Relaxed structures from a DFT study of C on O's site next to Sc on Hf's site in HfO2 (Pca21); at a 3-fold site of O

They can include metastable forms, forms that only their symmetry keeps from distorting, and reference structures, such as a clean host or a free molecule. Many lattices were held, and may come from another functional. Learned potentials proposed many of the starting structures, and made any amorphous part.

A supercell with the defect (1 C, 31 Hf, 63 O and 1 Sc atoms, charge -1), relaxed in HSE06:
96
Lattice="10.4922 0 0 0 5.0301 10.1176 5.2461 -10.0602 0" pbc="T T T"
Hf 5.431 -8.883 0.021
Hf 8.045 -6.2 0.045
Hf 13.283 -6.202 0.008
Hf 10.661 -3.865 0.029
Hf 2.82 -1.172 0.04
Hf 8.046 -1.208 0.007
O 9.352 -4.93 1.224
O 4.048 -4.83 1.244
O 6.644 -5.198 1.266
O 11.942 -5.196 1.273
O 1.43 -0.198 1.304
O 6.703 -0.165 1.261
O 4.072 0.199 1.273
O 9.298 0.178 1.275
O 5.957 -2.819 1.593
O 8.614 -2.224 1.744
O 5.956 -7.908 1.848
O 11.219 -7.841 1.755
O 8.57 -7.226 1.839
O 13.834 -7.187 1.801
O 11.219 -2.849 1.825
O 3.386 -2.165 1.849
Hf 5.079 -6.196 2.524
Hf 10.323 -6.189 2.528
Hf 12.977 -3.845 2.527
Hf 5.209 -1.179 2.512
Hf 10.292 -1.181 2.528
Hf 7.695 1.215 2.548
Hf 7.54 -3.768 2.62
Hf 2.463 1.146 2.564
O 6.503 -5.344 3.793
O 11.681 -5.174 3.795
O 3.821 -4.873 3.776
O 9.054 -4.808 3.789
O 1.145 -0.205 3.836
O 3.791 0.021 3.807
O 6.389 0.036 3.754
O 9.057 0.204 3.797
C 6.653 -2.551 4.175
O 12.398 -7.814 4.339
O 9.759 -7.212 4.306
O 15.037 -7.193 4.345
O 12.488 -2.835 4.349
O 5.166 -2.255 4.284
O 9.684 -2.218 4.308
O 1.948 2.099 4.393
Hf 8.031 -6.2 5.039
Hf 13.285 -6.179 5.075
Hf 10.645 -3.86 5.055
Hf 2.689 -1.113 5.142
Hf 8.017 -1.146 5.07
Hf 5.384 1.207 5.09
Hf 10.636 1.202 5.078
Sc 5.43 -4.08 5.151
O 11.876 -5.211 6.321
O 9.278 -4.841 6.31
O 6.628 -0.188 6.312
O 4.008 0.185 6.322
O 6.676 -5.279 6.372
O 14.468 -4.888 6.384
O 11.884 -0.17 6.356
O 9.295 0.213 6.357
O 11.207 -2.828 6.83
O 3.346 -2.192 6.818
O 8.564 -2.166 6.866
O 0.705 2.17 6.896
O 5.951 2.177 6.865
O 3.345 2.848 6.851
O 8.583 2.833 6.858
O 5.923 -2.932 7.05
Hf 10.307 -6.198 7.592
Hf 15.56 -6.206 7.623
Hf 12.946 -3.874 7.586
Hf 7.67 -3.848 7.61
Hf 5.077 -1.217 7.588
Hf 10.294 -1.174 7.616
Hf 2.45 1.21 7.62
Hf 7.702 1.163 7.58
O 11.695 -5.21 8.848
O 6.468 -0.223 8.838
O 3.82 0.159 8.835
O 6.46 -5.235 8.897
O 9.079 -4.857 8.857
O 14.316 -4.85 8.881
O 11.687 -0.178 8.866
O 9.064 0.18 8.861
O 7.163 2.173 9.327
O 12.411 -2.843 9.362
O 4.544 -2.167 9.427
O 9.777 -2.188 9.379
O 1.936 2.171 9.427
O 4.518 2.839 9.354
O 9.793 2.846 9.395
O 7.195 -2.887 9.47
Hf 10.668 -3.849 10.116
Hf 5.418 1.147 10.056

A supercell with the defect (1 C, 31 Hf, 63 O and 1 Sc atoms, charge -1), relaxed in PBEsol:
96
Lattice="10.4922 0 0 0 5.0301 10.1176 5.2461 -10.0602 0" pbc="T T T"
Hf 5.437 -8.887 0.007
Hf 8.046 -6.192 0.036
Hf 10.661 -3.87 0.018
Hf 2.823 -1.169 0.031
O 9.332 -4.909 1.229
O 4.033 -4.816 1.242
O 6.632 -5.203 1.268
O 11.925 -5.21 1.273
O 1.414 -0.209 1.3
O 6.69 -0.176 1.261
O 4.059 0.209 1.279
O 9.282 0.196 1.272
O 5.936 -2.835 1.608
O 11.211 -7.855 1.769
O 8.564 -7.213 1.847
O 13.825 -7.171 1.813
O 11.211 -2.862 1.834
O 8.602 -2.205 1.757
O 5.951 -7.918 1.855
O 3.374 -2.148 1.866
Hf 5.078 -6.191 2.511
Hf 10.321 -6.182 2.518
Hf 12.976 -3.848 2.517
Hf 5.206 -1.179 2.513
Hf 10.293 -1.174 2.514
Hf 7.698 1.211 2.534
Hf 7.532 -3.766 2.621
Hf 2.465 1.142 2.554
O 6.518 -5.351 3.791
O 11.699 -5.19 3.796
O 3.836 -4.861 3.774
O 9.068 -4.794 3.791
O 1.166 -0.219 3.831
O 3.817 0.042 3.813
O 6.423 0.009 3.766
O 9.083 0.221 3.793
C 6.63 -2.554 4.188
O 9.774 -7.2 4.315
O 5.151 -2.24 4.317
O 9.687 -2.207 4.313
O 12.41 -7.835 4.354
O 15.049 -7.176 4.357
O 12.492 -2.851 4.363
O 1.961 2.089 4.4
Hf 8.04 -6.197 5.033
Hf 10.651 -3.863 5.045
Hf 13.286 -6.175 5.064
Sc 5.427 -4.105 5.133
Hf 2.703 -1.116 5.133
Hf 8.023 -1.134 5.052
Hf 5.387 1.198 5.079
Hf 10.643 1.197 5.065
O 11.863 -5.226 6.322
O 9.266 -4.829 6.312
O 6.614 -0.206 6.315
O 3.997 0.197 6.327
O 6.665 -5.294 6.368
O 14.456 -4.875 6.381
O 11.874 -0.184 6.351
O 9.281 0.223 6.351
O 11.198 -2.844 6.842
O 3.332 -2.178 6.838
O 8.555 -2.154 6.869
O 0.696 2.155 6.905
O 5.942 2.161 6.877
O 8.575 2.846 6.87
O 3.338 2.859 6.86
O 5.907 -2.952 7.062
Hf 10.306 -6.195 7.584
Hf 15.559 -6.202 7.612
Hf 7.67 -3.853 7.596
Hf 12.941 -3.878 7.579
Hf 5.077 -1.215 7.58
Hf 10.291 -1.172 7.604
Hf 2.449 1.201 7.609
Hf 7.698 1.158 7.569
O 6.485 -0.239 8.84
O 3.835 0.169 8.835
O 6.478 -5.25 8.894
O 11.711 -5.224 8.851
O 9.094 -4.843 8.858
O 14.333 -4.837 8.88
O 11.701 -0.193 8.863
O 9.079 0.194 8.86
O 7.171 2.16 9.339
O 12.419 -2.859 9.377
O 4.554 -2.153 9.442
O 9.785 -2.174 9.388
O 1.947 2.156 9.438
O 4.527 2.851 9.366
O 9.804 2.86 9.406
O 7.206 -2.898 9.476
Hf 5.42 1.141 10.043
Hf 10.668 -3.854 10.109
Hf 13.284 -1.167 10.115
Hf 8.048 3.829 10.113

A supercell with the defect (1 C, 31 Hf, 63 O and 1 Sc atoms, charge -1), relaxed in RPBE:
96
Lattice="10.4922 0 0 0 5.0301 10.1176 5.2461 -10.0602 0" pbc="T T T"
Hf 8.048 -6.189 0.027
Hf 10.66 -3.872 0.009
Hf 2.824 -1.17 0.025
O 9.299 -4.873 1.234
O 4.016 -4.798 1.23
O 6.616 -5.218 1.257
O 11.903 -5.225 1.261
O 1.4 -0.222 1.287
O 6.678 -0.185 1.254
O 4.048 0.218 1.273
O 9.268 0.214 1.26
O 5.921 -2.848 1.614
O 11.194 -7.867 1.793
O 13.807 -7.148 1.835
O 8.583 -2.185 1.778
O 5.935 -7.937 1.877
O 8.549 -7.194 1.866
O 11.196 -2.877 1.856
O 3.358 -2.129 1.897
Hf 5.078 -6.19 2.503
Hf 10.314 -6.172 2.51
Hf 12.975 -3.851 2.509
Hf 5.207 -1.186 2.518
Hf 10.293 -1.17 2.506
Hf 2.467 1.139 2.543
Hf 7.702 1.212 2.524
Hf 7.53 -3.772 2.61
O 6.531 -5.361 3.778
O 11.711 -5.204 3.786
O 3.852 -4.846 3.763
O 9.074 -4.772 3.788
O 1.191 -0.238 3.816
O 6.445 -0.004 3.762
O 3.842 0.069 3.806
O 9.101 0.234 3.781
C 6.63 -2.567 4.206
O 9.796 -7.175 4.335
O 9.701 -2.191 4.333
O 12.43 -7.855 4.38
O 15.068 -7.161 4.379
O 12.508 -2.874 4.388
O 5.123 -2.219 4.354
O 1.982 2.073 4.417
Hf 8.042 -6.197 5.029
Hf 10.653 -3.862 5.039
Hf 8.015 -1.132 5.039
Hf 13.288 -6.171 5.055
Sc 5.424 -4.107 5.12
Hf 2.728 -1.124 5.113
Hf 5.391 1.198 5.07
Hf 10.65 1.19 5.053
O 11.851 -5.241 6.312
O 9.253 -4.815 6.305
O 6.604 -0.219 6.308
O 11.87 -0.208 6.331
O 3.992 0.206 6.317
O 9.271 0.233 6.336
O 6.654 -5.307 6.355
O 14.444 -4.861 6.368
O 11.182 -2.864 6.866
O 3.322 -2.165 6.857
O 8.537 -2.14 6.885
O 0.683 2.135 6.923
O 5.926 2.143 6.9
O 3.324 2.873 6.88
O 8.561 2.865 6.894
O 5.889 -2.977 7.088
Hf 10.308 -6.193 7.578
Hf 15.562 -6.2 7.603
Hf 7.675 -3.857 7.589
Hf 12.942 -3.879 7.573
Hf 5.085 -1.218 7.572
Hf 10.293 -1.17 7.592
Hf 2.451 1.192 7.596
Hf 7.701 1.158 7.561
O 11.726 -5.238 8.845
O 6.505 -0.255 8.83
O 11.717 -0.207 8.848
O 3.851 0.178 8.82
O 6.498 -5.268 8.883
O 9.111 -4.827 8.851
O 14.35 -4.821 8.868
O 9.098 0.21 8.851
O 12.437 -2.875 9.4
O 9.803 -2.153 9.409
O 7.189 2.144 9.357
O 4.543 2.866 9.384
O 9.822 2.88 9.429
O 7.226 -2.915 9.498
O 4.573 -2.133 9.468
O 1.965 2.134 9.46
Hf 5.422 1.137 10.03
Hf 5.439 -3.86 10.113
Hf 10.669 -3.855 10.107
Hf 13.284 -1.162 10.106
Hf 8.048 3.835 10.105

A supercell with the defect (1 C, 31 Hf, 63 O and 1 Sc atoms, charge -1), relaxed in r2SCAN:
96
Lattice="10.4922 0 0 0 5.0301 10.1176 5.2461 -10.0602 0" pbc="T T T"
Hf 5.435 -8.886 0.011
Hf 8.045 -6.195 0.035
Hf 13.283 -6.196 0
Hf 10.661 -3.867 0.022
Hf 2.82 -1.169 0.033
O 9.328 -4.907 1.229
O 4.034 -4.817 1.239
O 6.631 -5.207 1.261
O 11.926 -5.207 1.27
O 1.417 -0.207 1.297
O 6.693 -0.172 1.259
O 4.061 0.208 1.273
O 9.285 0.192 1.27
O 5.944 -2.828 1.604
O 11.211 -7.85 1.77
O 8.563 -7.213 1.848
O 13.824 -7.173 1.812
O 11.212 -2.858 1.837
O 8.604 -2.21 1.756
O 5.95 -7.917 1.858
O 3.375 -2.152 1.867
Hf 5.077 -6.193 2.515
Hf 10.319 -6.182 2.522
Hf 12.976 -3.848 2.52
Hf 5.205 -1.178 2.513
Hf 10.293 -1.175 2.519
Hf 7.699 1.213 2.537
Hf 7.54 -3.777 2.609
Hf 2.465 1.143 2.556
O 6.515 -5.353 3.784
O 11.693 -5.186 3.793
O 3.832 -4.865 3.771
O 9.064 -4.794 3.789
O 1.166 -0.217 3.828
O 3.814 0.042 3.807
O 6.416 0.017 3.759
O 9.078 0.218 3.79
C 6.656 -2.565 4.193
O 9.771 -7.201 4.316
O 5.148 -2.24 4.308
O 9.694 -2.204 4.321
O 12.407 -7.829 4.353
O 15.047 -7.183 4.358
O 12.494 -2.849 4.364
O 1.959 2.092 4.401
Hf 8.036 -6.198 5.035
Hf 10.649 -3.86 5.049
Hf 13.285 -6.175 5.067
Sc 5.425 -4.093 5.137
Hf 2.707 -1.118 5.13
Hf 8.018 -1.134 5.058
Hf 5.388 1.201 5.081
Hf 10.643 1.197 5.068
O 11.865 -5.223 6.319
O 9.267 -4.831 6.309
O 6.618 -0.201 6.312
O 11.88 -0.185 6.347
O 4 0.195 6.322
O 9.285 0.221 6.349
O 6.667 -5.291 6.366
O 14.456 -4.879 6.38
O 11.2 -2.841 6.846
O 3.337 -2.183 6.834
O 8.555 -2.156 6.876
O 0.698 2.158 6.906
O 5.944 2.166 6.877
O 8.576 2.843 6.871
O 3.339 2.856 6.862
O 5.91 -2.949 7.071
Hf 10.307 -6.195 7.586
Hf 15.56 -6.203 7.614
Hf 7.673 -3.853 7.601
Hf 12.944 -3.877 7.581
Hf 5.079 -1.215 7.582
Hf 10.294 -1.172 7.606
Hf 2.451 1.201 7.61
Hf 7.701 1.16 7.574
O 11.709 -5.221 8.848
O 6.483 -0.234 8.836
O 3.834 0.168 8.831
O 6.476 -5.248 8.892
O 9.093 -4.845 8.855
O 14.332 -4.838 8.877
O 11.699 -0.189 8.86
O 9.079 0.192 8.857
O 7.171 2.164 9.339
O 12.42 -2.854 9.377
O 4.553 -2.155 9.444
O 9.786 -2.175 9.391
O 1.945 2.159 9.438
O 4.526 2.849 9.366
O 9.802 2.858 9.407
O 7.205 -2.896 9.48
Hf 5.419 1.144 10.047
Hf 10.669 -3.851 10.112
Hf 8.047 3.83 10.116
